Relaxed point defects in S3Sr4Sb2Mg2 (P-3m1)

Each is one defect in a periodic cell, named by the atoms that it adds and removes. Nearby atoms may have rearranged, and its site needn't be the most stable one. Unless it was free, the lattice is the bulk crystal's, which may come from another functional.

One S vacancy (Mg14S20Sb14Sr28), relaxed in r2SCAN+rVV10:
76
Lattice="-8.9626 -7.7619 0 11.2033 -3.8809 0 0 0 18.0173" pbc="T T T"
S -4.481 -7.763 0.008
S -0.002 -7.762 0
S 4.482 -7.761 0.008
S -2.24 -3.879 0
S 2.242 -3.883 0
S 6.722 -3.881 -0.002
S -0.001 0 0.008
Sr -2.245 -9.058 1.661
Sr 2.211 -9.038 1.653
Sr -4.451 -5.158 1.653
Sr 0 -5.175 1.661
Sr 4.485 -5.178 1.661
Sr 8.963 -5.169 1.661
Sr 2.24 -1.328 1.653
S -0.013 -10.348 3.324
S -2.226 -6.473 3.323
S 2.237 -6.453 3.323
S 6.729 -6.457 3.324
S -0.011 -2.598 3.323
S 4.487 -2.599 3.324
Sr -4.446 -7.783 4.994
Sr 0.01 -7.762 4.981
Sr 4.482 -7.721 4.994
Sr -2.246 -3.89 4.981
Sr 2.236 -3.872 4.981
Sr 6.722 -3.881 4.984
Sr 11.168 -3.901 4.994
Sb -2.233 -9.057 7.073
Sb 2.243 -9.056 7.064
Sb -4.483 -5.177 7.064
Sb 0 -5.175 7.068
Sb 4.479 -5.167 7.073
Sb 8.957 -5.181 7.073
Sb 2.24 -1.291 7.064
Mg 0.007 -10.352 8.049
Mg -6.722 -6.468 8.038
Mg -2.241 -6.466 8.046
Mg 2.239 -6.47 8.046
Mg 6.716 -6.473 8.049
Mg 0.002 -2.588 8.046
Mg 4.48 -2.58 8.049
Mg -2.237 -9.056 9.988
Mg 2.242 -9.055 9.982
Mg -4.481 -5.176 9.982
Mg 0 -5.175 9.984
Mg 4.48 -5.171 9.988
Mg 8.961 -5.178 9.988
Mg 2.239 -1.293 9.982
Sb 0.003 -10.351 10.963
Sb -6.722 -6.468 10.959
Sb -2.241 -6.468 10.962
Sb 2.241 -6.468 10.962
Sb 6.719 -6.47 10.963
Sb 0 -2.587 10.962
Sb 4.482 -2.584 10.963
Sr -8.959 -7.761 13.044
Sr -4.484 -7.759 13.044
Sr 0.001 -7.762 13.043
Sr 4.48 -7.765 13.044
Sr -2.242 -3.881 13.043
Sr 2.241 -3.88 13.043
Sr 6.722 -3.881 13.042
S -2.241 -9.055 14.699
S 2.241 -9.056 14.703
S -4.482 -5.174 14.703
S 0 -5.175 14.7
S 4.481 -5.175 14.699
S 8.963 -5.175 14.699
S 2.241 -1.293 14.703
Sr -0.002 -10.352 16.358
Sr -6.722 -6.468 16.373
Sr -2.241 -6.469 16.357
Sr 2.242 -6.468 16.357
Sr 6.721 -6.465 16.358
Sr -0.001 -2.586 16.357
Sr 4.485 -2.588 16.358
